Relaxed structures: amorphous Hf54La46 oxynitride with 33% N

A learned potential made each cell by melting and quenching, and DFT then relaxed it at 0 K.

A cell of the glass, with its volume free (Hf22La18N20O41), relaxed in r2SCAN+rVV10:
101
Lattice="11.4967 0 0 0 11.4967 0 0 0 11.4967" pbc="T T T"
O 6.944 7.61 0.119
O 10.221 4.112 0.244
N 7.333 10.662 0.197
Hf 3.35 8.13 0.43
La 11.16 6.511 0.456
La 1.648 0.235 0.61
N 5.305 1.804 0.83
O 0.443 2.209 0.75
O 11.042 9.003 0.807
La 4.509 4.356 0.913
Hf 7.357 2.285 0.972
O 6.935 4.173 1.111
O 9.125 6.419 1.355
O 9.357 1.751 1.45
Hf 6.513 9.023 1.462
La 9.366 10.763 1.538
O 1.8 7.265 1.604
O 2.235 3.905 1.651
O 2.503 9.733 1.666
O 5.244 10.783 2.071
O 4.772 8.104 2.224
Hf 10.49 3.282 2.252
Hf 0.776 9.034 2.41
O 0.006 10.966 2.526
O 11.437 5.11 2.655
O 2.57 0.807 2.803
O 3.776 5.648 2.83
Hf 5.203 1.197 2.929
N 7.953 9.023 2.876
N 7.064 1.834 3.068
Hf 1.762 5.968 3.273
Hf 2.272 2.847 3.381
O 6.904 5.951 3.462
La 9.298 6.442 3.515
O 0.09 7.525 3.553
N 0.166 2.274 3.656
La 3.802 9.856 3.745
Hf 5.161 6.708 3.787
N 4.33 2.806 4.008
N 9.314 3.87 3.97
Hf 0.84 0.343 4.201
O 1.507 9.796 4.317
La 6.81 3.765 4.361
N 1.767 4.381 4.704
O 4.848 0.151 4.838
O 2.505 7.012 4.898
O 5.483 8.453 4.897
Hf 7.604 9.065 4.883
Hf 11.124 3.998 5.088
O 7.764 10.93 5.296
O 2.126 1.399 5.407
La 9.183 1.262 5.478
O 9.221 8.062 5.528
N 5.105 5.749 5.622
O 11.071 0.037 5.71
La 0.441 8.067 5.825
Hf 4.079 1.829 5.862
O 10.96 5.827 6
Hf 3.25 5.119 6.064
O 6.056 2.164 6.562
N 10.61 2.902 6.69
Hf 5.158 7.484 6.937
O 6.9 8.736 6.938
O 3.493 3.384 7.126
La 6.17 11.147 7.062
O 3.71 0.47 7.578
La 0.791 1.385 7.561
O 8.24 0.747 7.833
N 3.384 6.309 7.77
La 8.676 7.336 7.811
O 4.375 9.163 7.995
O 0.511 7.581 8.095
La 7.699 3.051 8.277
La 11.049 4.911 8.365
O 1.111 10.69 8.404
O 8.785 5.032 8.533
N 6.206 6.655 8.487
Hf 2.974 10.369 8.98
O 8.62 9.582 9.068
Hf 4.665 5.425 9.233
La 4.391 2.102 9.262
Hf 2.084 7.043 9.263
O 6.072 0.002 9.486
N 0.285 2.772 9.525
O 6.017 3.952 9.626
La 6.321 8.716 9.726
Hf 8.259 0.004 9.849
La 10.988 9.36 9.804
O 9.842 7.107 9.944
N 1.047 5.594 10.219
N 2.14 8.821 10.315
N 8.239 2.107 10.43
N 3.346 3.747 10.395
N 3.384 0.206 10.478
N 10.213 0.002 10.705
N 4.014 6.579 10.738
Hf 10.31 2.1 10.892
Hf 1.452 3.738 10.994
La 8.043 5.576 11.035
O 4.832 9.397 11.367
Hf 5.28 11.408 11.479

A cell of the glass, with its volume free (Hf21La18N20O39), relaxed in r2SCAN+rVV10:
98
Lattice="11.6426 0 0 0 11.6426 0 0 0 11.6426" pbc="T T T"
N 5.473 2.39 0.038
La 1.019 5.718 0.085
O 4.071 11.318 0.187
Hf 4.185 4.096 0.571
La 7.574 6.535 0.913
O 4.215 8.582 0.969
N 3.469 5.92 1.062
Hf 0.614 9.489 1.198
O 8.909 1.735 1.348
Hf 7.042 2.622 1.33
O 10.291 9.338 1.341
O 7.816 8.812 1.405
La 2.443 0.934 1.66
O 9.621 5.972 1.852
La 5.63 10.286 1.929
La 10.515 3.459 1.969
O 6.625 4.46 1.997
O 0.554 5.144 2.326
N 0.986 7.921 2.394
O 0.912 2.457 2.54
O 1.231 10.772 2.48
O 3.981 3.083 2.564
La 3.436 7.422 2.782
N 6.721 1.333 2.912
O 6.154 7.015 2.99
Hf 9.092 9.458 3.004
Hf 11.101 6.71 3.065
N 4.152 0.124 3.21
La 2.014 4.011 3.695
Hf 8.567 1.034 3.787
Hf 5.035 1.853 3.855
Hf 6.147 5.174 3.867
O 4.582 9.111 3.93
O 7.385 10.056 3.893
O 9.895 11.088 3.886
O 9.253 2.83 4.015
N 9.73 8.103 4.287
O 4.274 5.814 4.632
O 5.989 3.42 4.909
N 11.425 5.919 4.931
N 7.726 5.698 5.02
La 6.514 8.272 5.023
La 0.817 9.455 4.981
Hf 4.034 10.767 5.005
O 2.2 11.07 5.622
O 8.173 0.938 5.742
O 4.6 1.019 5.731
O 1.749 2.942 5.696
Hf 9.512 6.45 5.686
O 2.567 8.122 6.095
La 8.016 3.536 6.161
O 5.369 9.989 6.34
La 9.249 10.192 6.344
Hf 3.835 6.643 6.408
La 0.563 4.525 6.866
O 11.364 9.597 7.042
O 9.807 4.877 7.056
O 8.84 7.798 7.071
La 6.355 0.622 7.332
La 2.678 1.39 7.286
O 5.559 7.065 7.432
N 2.682 5.57 7.523
O 7.63 10.453 7.741
N 7.229 4.346 8.37
O 4.465 2.909 8.578
La 1.64 7.924 8.559
O 1.805 11.229 8.581
N 1.489 3.143 8.669
La 5.695 9.291 8.653
Hf 9.616 7.578 8.945
Hf 6.52 6.105 9.078
N 4.644 11.418 9.089
Hf 3.135 4.357 9.201
O 11.33 6.572 9.163
N 7.132 1.414 9.454
La 11.319 11.056 9.463
O 10.324 1.726 9.597
La 9.602 4.346 9.574
N 3.543 8.769 9.64
Hf 6.182 3.24 9.714
N 9.599 9.349 9.77
N 8.371 6.418 10.007
O 2.527 6.285 10.066
Hf 2.961 10.694 10.154
N 5.111 5.091 10.379
Hf 0.868 2.535 10.499
O 6.019 7.667 10.479
Hf 5.651 0.512 10.747
Hf 8.758 1.297 10.847
O 1.147 9.496 10.872
O 1.416 0.642 11.078
Hf 4.119 7.264 11.061
O 8.04 3.321 11.161
N 2.522 3.584 11.227
N 11.222 3.894 11.317
O 10.043 11.449 11.422
Hf 8.825 9.894 11.532
N 7.264 11.253 11.574

A cell of the glass, with its volume free (Hf22La18N20O41), relaxed in r2SCAN+rVV10:
101
Lattice="11.5073 0 0 0 11.5073 0 0 0 11.5073" pbc="T T T"
N 4.055 3.591 0.228
Hf 8.405 4.143 0.365
N 2.977 9.065 0.412
Hf 4.624 10.377 0.425
O 8.745 8.12 0.636
O 5.646 0.67 0.944
O 8.278 10.782 0.892
La 0.247 2.815 0.967
O 4.883 6.512 0.952
Hf 1.519 10.829 1.102
O 9.432 2.43 1.165
Hf 1.403 7.55 1.266
Hf 3.528 5.108 1.488
La 6.778 7.285 1.8
O 3.242 11.441 1.828
O 5.833 9.694 2.074
O 0.384 0.651 2.245
O 1.866 3.926 2.174
O 0.857 9.343 2.24
La 9.887 9.505 2.189
O 8.014 5.076 2.273
Hf 6.917 0 2.438
N 11.312 6.718 2.471
La 4.245 2.027 2.807
O 7.003 1.996 3.023
N 2.484 6.595 2.953
O 10.712 4.029 3.145
O 4.505 4.539 3.247
Hf 9.56 6.019 3.298
O 8.645 7.851 3.299
Hf 0.893 5.13 3.46
O 8.56 11.153 3.585
La 9.313 2.1 3.704
O 5.351 0.03 3.852
La 4.156 9.541 3.91
O 5.36 7.4 4.025
O 2.682 1.96 4.45
O 10.781 9.961 4.361
La 0.974 0.444 4.51
La 6.584 4.125 4.476
La 0.611 8.196 4.46
Hf 3.771 6.177 4.566
O 8.19 5.899 4.945
O 2.118 9.994 4.858
O 10.914 6.014 4.987
O 2.023 4.905 5.201
O 5.287 2.372 5.367
N 10.291 0.889 5.601
Hf 9.266 10.55 5.596
N 8.49 3.303 5.669
La 7.18 7.927 5.666
Hf 5.789 0.382 5.873
N 3.009 7.401 6.042
N 7.231 10.455 6.043
O 4.737 5.174 6.172
Hf 9.391 4.963 6.289
O 9.359 8.469 6.261
La 3.314 3.05 6.397
O 4.412 10.558 6.414
Hf 1.08 5.979 6.754
O 0.467 7.929 6.785
O 11.293 4.412 6.933
La 2.266 9.658 7.236
N 1.508 0.746 7.336
Hf 10.965 0.805 7.481
Hf 4.176 6.639 7.639
O 10.1 10.529 7.619
N 5.992 7.644 7.715
O 6.007 1.042 7.795
La 7.836 2.618 7.948
N 8.253 5.191 7.985
Hf 10.312 8.503 8.036
N 2.254 5.536 8.337
La 5.831 10.1 8.439
N 10.032 2.015 8.792
O 3.79 2.911 8.841
O 0.635 9.262 8.926
N 11.024 6.649 8.977
O 3.292 8.129 8.982
Hf 7.152 6.483 9.079
La 11.115 4.158 9.208
N 8.612 8.085 9.381
La 2.252 1.113 9.518
O 4.875 5.872 9.558
Hf 1.214 7.488 9.716
O 7.616 11.035 9.74
Hf 3.128 4.46 10
O 4.254 11.316 10.135
O 1.455 3.256 10.346
La 5.478 2.007 10.493
N 7.645 2.795 10.479
La 9.176 0.989 10.788
Hf 9.859 6.851 10.824
Hf 7.79 9.38 10.848
Hf 4.146 7.518 10.853
N 5.827 8.861 10.889
O 7.637 5.926 11.036
O 0.734 0.423 11.136
N 10.207 4.835 11.33
N 2.44 6.227 11.309
N 0.013 7.944 11.341

A cell of the glass, with its volume free (Hf22La18N20O41), relaxed in r2SCAN+rVV10:
101
Lattice="11.526 0 0 0 11.526 0 0 0 11.526" pbc="T T T"
Hf 4.505 8.319 0.081
Hf 8.94 2.131 0.363
O 11.168 6.171 0.467
O 8.855 7.081 0.64
N 1.848 11.07 0.626
N 1.956 3.641 0.658
O 4.161 6.316 0.715
O 6.925 2.069 0.829
La 7.74 9.44 0.78
La 5.043 3.664 0.851
Hf 10.994 8.215 0.933
O 9.471 3.918 0.995
N 1.499 8.183 1.035
Hf 0.055 0.181 1.225
La 3.978 0.201 1.239
O 10.052 10.12 1.328
Hf 7.105 6.336 1.536
O 4.081 9.12 1.938
O 6.389 11.072 1.972
Hf 10.133 5.548 2.168
O 8.987 0.956 2.518
Hf 2.05 9.494 2.523
N 0.401 1.736 2.555
O 5.836 5.106 2.618
N 4.835 2.057 2.673
Hf 1.448 3.502 2.696
N 6.993 8.081 2.678
Hf 6.84 1.407 2.818
N 10.457 7.539 2.935
N 0.354 10.533 3.109
N 8.37 5.708 3.224
La 4.059 6.676 3.161
N 11.348 4.565 3.394
Hf 9.875 10.927 3.564
O 7.536 3.043 3.721
O 2.518 5.126 3.67
N 3.182 11.168 3.728
La 5.758 9.728 3.802
Hf 8.68 7.619 4.123
O 2.046 8.319 4.117
Hf 1.12 0.624 4.15
O 2.387 2.449 4.275
Hf 4.165 1.328 4.441
La 9.832 2.87 4.444
O 8.465 9.772 4.432
Hf 7.003 4.867 4.532
O 6.155 0.495 4.618
La 0.503 6.738 4.637
O 4.407 8.144 4.943
N 10.651 0.597 5.015
O 5.136 5.5 5.126
N 7.362 6.91 5.647
La 3.291 4.32 5.807
O 9.994 7.087 5.894
O 1.883 0.4 6.129
O 7.917 3.909 6.114
La 2.843 9.799 6.087
O 4.325 2.255 6.252
O 11.153 3.306 6.397
Hf 5.539 7.328 6.383
La 7.599 11.067 6.531
O 1.682 5.781 6.583
O 5.449 9.616 6.64
La 0.15 1.259 7.257
O 8.733 1.445 7.493
O 4.275 6.117 7.52
Hf 8.435 7.392 7.457
N 1.315 8.504 7.591
La 11.281 5.13 7.716
N 9.057 9.414 7.711
Hf 7.703 3.257 8.03
Hf 2.55 6.989 8.181
N 6.495 7.799 8.26
La 4.086 1.57 8.432
Hf 10.932 8.828 8.402
O 3.566 10.7 8.377
O 5.83 3.399 8.548
O 8.029 5.254 8.497
O 10.064 6.953 8.712
O 11.492 10.845 8.676
N 6.404 11.52 8.728
Hf 5.3 9.665 8.772
O 1.789 2.005 9.109
La 9.393 0.141 9.347
O 1.593 5.744 9.281
La 5.794 5.923 9.492
N 3.673 8.055 9.71
O 11.126 3.956 9.761
O 8.456 2.684 9.994
La 1.852 10.018 10.022
O 11.129 8.883 10.433
La 9.262 5.327 10.544
Hf 6.285 0.481 10.677
Hf 0.791 2.71 10.687
O 4.632 1.661 10.857
N 5.322 10.214 10.954
O 8.193 0.071 11.238
N 10.815 1.344 11.184
O 6.859 5.006 11.441
O 6.337 7.637 11.439
La 1.893 6.005 11.524

A cell of the glass, with its volume free (Hf21La18N20O39), relaxed in r2SCAN+rVV10:
98
Lattice="11.5882 0 0 0 11.5882 0 0 0 11.5882" pbc="T T T"
N 5.245 6.965 0.037
O 7.659 8.955 0.22
O 10.933 6.402 0.332
O 2.238 3.69 0.363
O 2.327 6.59 0.411
Hf 0.971 10.933 0.4
Hf 9.193 7.404 0.543
O 5.465 4.253 0.812
Hf 8.895 10.403 0.868
O 10.67 11.461 1.086
O 5.244 1.36 1.215
Hf 3.372 2.16 1.214
La 3.59 8.3 1.202
O 10.716 2.842 1.397
N 2.239 0.511 1.454
La 0.7 5.016 1.661
N 8.09 6.184 1.739
La 8.758 3.922 1.829
Hf 6.1 5.953 1.788
O 1.353 9.468 1.854
N 9.552 8.774 2.174
O 8.112 11.439 2.388
O 5.566 7.723 2.623
O 0.627 7.132 3.111
Hf 11.376 8.96 3.05
La 10.248 1.101 3.225
O 3.811 2.755 3.208
La 6.061 1.458 3.284
O 10.446 4.891 3.308
La 2.819 10.791 3.412
O 3.318 8.209 3.71
N 8.099 2.708 3.839
N 5.932 5.186 3.949
La 9.14 6.757 4.022
O 0.323 10.779 4.022
La 7.594 9.961 4.127
O 5.412 10.996 4.131
N 1.792 4.82 4.429
Hf 2.042 6.895 4.579
Hf 5.176 7.246 4.56
O 11.514 2.353 4.656
Hf 4.08 4.1 4.785
Hf 11.484 4.288 5.005
N 10.571 8.523 4.952
O 7.208 7.667 5.077
N 9.239 11.382 5.056
Hf 7.261 3.883 5.186
O 2.824 0.022 5.394
N 5.736 2.694 5.68
N 3.807 6.106 5.669
Hf 10.86 10.488 5.774
O 10.303 5.773 5.876
N 5.018 8.584 6.147
La 1.558 1.698 6.278
N 1.528 7.286 6.503
La 4.752 10.93 6.479
N 3.321 3.5 6.63
O 7.146 10.278 6.576
Hf 11.075 7.519 6.696
La 8.548 1.125 6.813
O 8.473 3.532 6.804
Hf 2.197 5.154 7.026
N 11.253 0.468 7.118
N 0.498 4.043 7.086
Hf 6.963 8.334 7.065
O 8.75 7.364 7.326
Hf 3.762 7.747 7.489
Hf 4.86 2.511 7.659
N 10.777 9.348 7.697
O 3.32 1.171 8.02
O 3.329 9.555 8.094
La 10.012 4.645 8.253
N 6.151 0.9 8.54
O 5.607 7.49 8.531
O 2.82 6.125 8.743
O 10.957 6.778 8.762
Hf 11.027 11.051 8.819
O 7.676 9.193 8.901
O 9.142 0.189 8.953
O 5.172 3.749 9.149
Hf 9.491 8.258 9.104
Hf 7.206 11.08 9.529
La 1.669 2.57 9.724
O 11.102 3.316 9.785
La 3.579 11.153 9.832
N 0.794 0.408 10.163
O 8.3 6.978 10.283
O 5.596 9.964 10.322
Hf 6.436 8.049 10.401
La 0.874 7.626 10.454
La 3.981 5.209 10.71
N 10.417 9.216 10.717
O 3.695 1.848 10.758
La 6.195 2.389 10.901
La 10.02 1.767 11.038
O 2.266 9.539 11.024
O 7.882 0.24 11.244
O 8.293 3.192 11.256
